Relaxed structures: P63/mmc Zr(10-11) on Pm-3m SrZrO3(110)

5 cells of Zr(10-11) on 4 of SrZrO3(110), with [4-51-3] along [1-12]; the film is strained by +2.3% and +0.0% in the plane and −1.1% along its normal. The learned potential PET-MAD placed the film on the substrate, for up to three pairs of terminations. DFT then relaxed up to 6 Å on each side of the interface, with the rest of the substrate held and the rest of the film rigid, and the same atoms of each slab alone.

The interface (O84Sr28Zr78), relaxed in r2SCAN+rVV10:
190
Lattice="8.2797 5.8546 0 -8.2797 5.8546 0 0 0 44.8" pbc="T T F"
O -6.205 4.827 6.877
O -2.065 4.827 6.877
O 2.075 4.827 6.877
O 6.214 4.827 6.877
O 0.002 2.68 7.585
O -4.138 8.534 7.585
O 0.002 8.534 7.585
O 4.142 8.534 7.585
Sr 0.002 0.119 7.733
Sr -4.138 5.974 7.733
Sr 0.002 5.974 7.733
Sr 4.141 5.974 7.733
Zr -2.068 3.133 7.788
Zr 2.072 3.133 7.788
Zr -2.068 8.988 7.788
Zr 2.072 8.988 7.788
O -6.208 7.019 8.947
O -2.069 7.019 8.947
O 2.071 7.019 8.947
O 6.211 7.019 8.947
O -2.071 4.005 9.548
O 2.069 4.005 9.548
O -2.071 9.86 9.548
O 2.069 9.86 9.548
Zr -6.21 5.888 10.625
Zr -2.07 5.888 10.625
Zr 2.07 5.888 10.625
Zr 6.21 5.888 10.625
O -4.139 5.761 10.666
O 0 5.761 10.666
O 4.14 5.761 10.666
O 0.001 11.615 10.666
Sr -4.14 3.079 10.831
Sr 0 3.079 10.831
Sr 4.14 3.079 10.831
Sr 0 8.934 10.831
O -2.07 1.464 12.142
O 2.07 1.464 12.142
O -6.21 4.391 12.142
O -2.07 4.391 12.142
O 2.07 4.391 12.142
O 6.21 4.391 12.142
O -2.07 7.318 12.142
O 2.07 7.318 12.142
Sr 0 0 13.605
O -4.14 2.927 13.605
Zr -2.07 2.927 13.605
O 0 2.927 13.605
Zr 2.07 2.927 13.605
O 4.14 2.927 13.605
Sr -4.14 5.855 13.605
Sr 0 5.855 13.605
Sr 4.14 5.855 13.605
Zr -2.07 8.782 13.605
O 0 8.782 13.605
Zr 2.07 8.782 13.605
O -2.07 1.464 15.069
O 2.07 1.464 15.069
O -6.21 4.391 15.069
O -2.07 4.391 15.069
O 2.07 4.391 15.069
O 6.21 4.391 15.069
O -2.07 7.318 15.069
O 2.07 7.318 15.069
O 0 0 16.532
Sr -4.14 2.927 16.532
Sr 0 2.927 16.532
Sr 4.14 2.927 16.532
Zr -6.21 5.855 16.532
O -4.14 5.855 16.532
Zr -2.07 5.855 16.532
O 0 5.855 16.532
Zr 2.07 5.855 16.532
O 4.14 5.855 16.532
Zr 6.21 5.855 16.532
Sr 0 8.782 16.532
O -2.07 1.464 17.996
O 2.07 1.464 17.996
O -6.21 4.391 17.996
O -2.07 4.391 17.996
O 2.07 4.391 17.996
O 6.21 4.391 17.996
O -2.07 7.318 17.996
O 2.07 7.318 17.996
Sr 0 0 19.46
O -4.14 2.927 19.46
Zr -2.07 2.927 19.46
O 0 2.927 19.46
Zr 2.07 2.927 19.46
O 4.14 2.927 19.46
Sr -4.14 5.855 19.46
Sr 0 5.855 19.46
Sr 4.14 5.855 19.46
Zr -2.07 8.782 19.46
O 0 8.782 19.46
Zr 2.07 8.782 19.46
O -2.07 1.464 20.924
O 2.07 1.464 20.924
O -6.21 4.391 20.924
O -2.07 4.391 20.924
O 2.07 4.391 20.924
O 6.21 4.391 20.924
O -2.07 7.318 20.924
O 2.07 7.318 20.924
Sr -4.038 2.957 22.311
O 0.012 5.757 22.316
O 4.127 5.755 22.316
Sr -0.101 8.812 22.311
O -0.022 0.111 22.352
Sr 0.176 2.893 22.393
Sr 3.965 2.894 22.393
Zr -6.21 5.843 22.373
Zr -2.04 5.848 22.394
Zr 2.07 5.835 22.373
Zr 6.18 5.848 22.394
O -4.118 5.965 22.352
O 2.07 1.474 23.746
O 2.069 4.311 23.778
O -2.29 4.367 23.837
O -1.849 10.222 23.837
O 2.07 10.193 23.828
O 2.07 7.231 24.016
O -1.691 7.279 23.981
O 5.83 7.279 23.98
O -0.034 2.827 24.927
O -4.106 8.683 24.925
Sr 0.028 0.028 24.965
Sr 0.115 5.504 25.024
Sr 4.023 5.505 25.023
Sr -4.166 5.882 24.966
Zr 2.07 2.784 25.448
Zr -2.099 2.915 25.392
Zr 2.069 8.73 25.382
Zr -2.041 8.771 25.392
O -4.268 3.563 25.81
O 0.127 9.418 25.81
O -6.21 6.642 26.334
O 2.069 4.674 26.589
O -1.502 4.601 26.659
O 5.639 4.601 26.659
Zr -1.593 6.401 27.89
Zr 5.731 6.4 27.89
Zr 2.068 6.499 27.925
Zr -4.398 3.16 27.968
Zr 0.255 9.014 27.967
Zr 0.639 0.946 28.076
Zr -4.785 6.801 28.074
Zr -1.161 3.382 28.396
Zr -2.985 9.236 28.395
Zr 2.069 3.619 28.497
Zr -6.212 5.099 30.28
Zr -2.961 5.207 30.317
Zr 7.096 5.207 30.317
Zr 0.345 5.339 30.384
Zr 3.79 5.338 30.384
Zr -2.883 2.069 30.747
Zr -1.26 7.925 30.747
Zr 2.067 7.958 30.766
Zr 0.469 1.998 30.887
Zr -4.612 7.853 30.886
Zr -4.557 3.874 32.776
Zr -1.245 3.874 32.776
Zr 2.067 3.874 32.776
Zr 5.378 3.874 32.776
Zr 0.411 9.729 32.776
Zr -6.209 6.551 33.229
Zr -2.898 6.551 33.229
Zr 0.414 6.551 33.229
Zr 3.726 6.551 33.229
Zr 7.038 6.551 33.229
Zr -2.9 2.575 35.176
Zr 0.412 2.575 35.176
Zr -4.556 8.43 35.176
Zr -1.244 8.43 35.176
Zr 2.068 8.43 35.176
Zr -4.539 5.223 35.711
Zr -1.227 5.223 35.711
Zr 2.085 5.223 35.711
Zr 5.397 5.223 35.711
Zr 0.429 11.078 35.711
Zr -1.246 1.417 37.503
Zr -6.214 7.271 37.503
Zr -2.902 7.271 37.503
Zr 0.41 7.271 37.503
Zr 3.722 7.271 37.503
Zr -2.889 4.002 37.951
Zr 0.423 4.002 37.951
Zr 3.735 4.002 37.951
Zr -1.233 9.857 37.951
Zr 2.079 9.857 37.951

The strained slab of P63/mmc Zr(10-11) alone (Zr50), relaxed in r2SCAN+rVV10:
50
Lattice="8.2797 5.8546 0 -8.2797 5.8546 0 0 0 23.04" pbc="T T F"
Zr 0.413 0.704 6.539
Zr -4.558 6.56 6.541
Zr -1.243 6.558 6.54
Zr 2.067 6.56 6.539
Zr 5.378 6.559 6.541
Zr -4.556 3.321 7.019
Zr -1.241 3.318 7.022
Zr 2.069 3.321 7.019
Zr -2.899 9.174 7.021
Zr 0.416 9.175 7.02
Zr -6.211 5.322 8.825
Zr -2.899 5.326 8.823
Zr 0.413 5.323 8.824
Zr 3.725 5.324 8.824
Zr 7.036 5.326 8.823
Zr -2.897 2.117 9.327
Zr 0.417 2.115 9.326
Zr -4.553 7.97 9.326
Zr -1.24 7.971 9.326
Zr 2.071 7.969 9.325
Zr -4.554 3.941 11.299
Zr -1.242 3.941 11.299
Zr 2.07 3.941 11.299
Zr 5.381 3.941 11.299
Zr 0.414 9.796 11.299
Zr -6.206 6.618 11.751
Zr -2.894 6.618 11.751
Zr 0.417 6.618 11.751
Zr 3.729 6.618 11.751
Zr 7.041 6.618 11.751
Zr -2.897 2.642 13.698
Zr 0.415 2.642 13.698
Zr 3.727 2.642 13.698
Zr -1.241 8.496 13.698
Zr 2.071 8.496 13.698
Zr -4.536 5.29 14.233
Zr -1.224 5.29 14.233
Zr 2.088 5.29 14.233
Zr 5.4 5.29 14.233
Zr 0.432 11.144 14.233
Zr -1.243 1.483 16.025
Zr 2.069 1.483 16.025
Zr -2.899 7.338 16.025
Zr 0.413 7.338 16.025
Zr 3.725 7.338 16.025
Zr -2.886 4.069 16.473
Zr 0.426 4.069 16.473
Zr 3.738 4.069 16.473
Zr -1.23 9.923 16.473
Zr 2.082 9.923 16.473
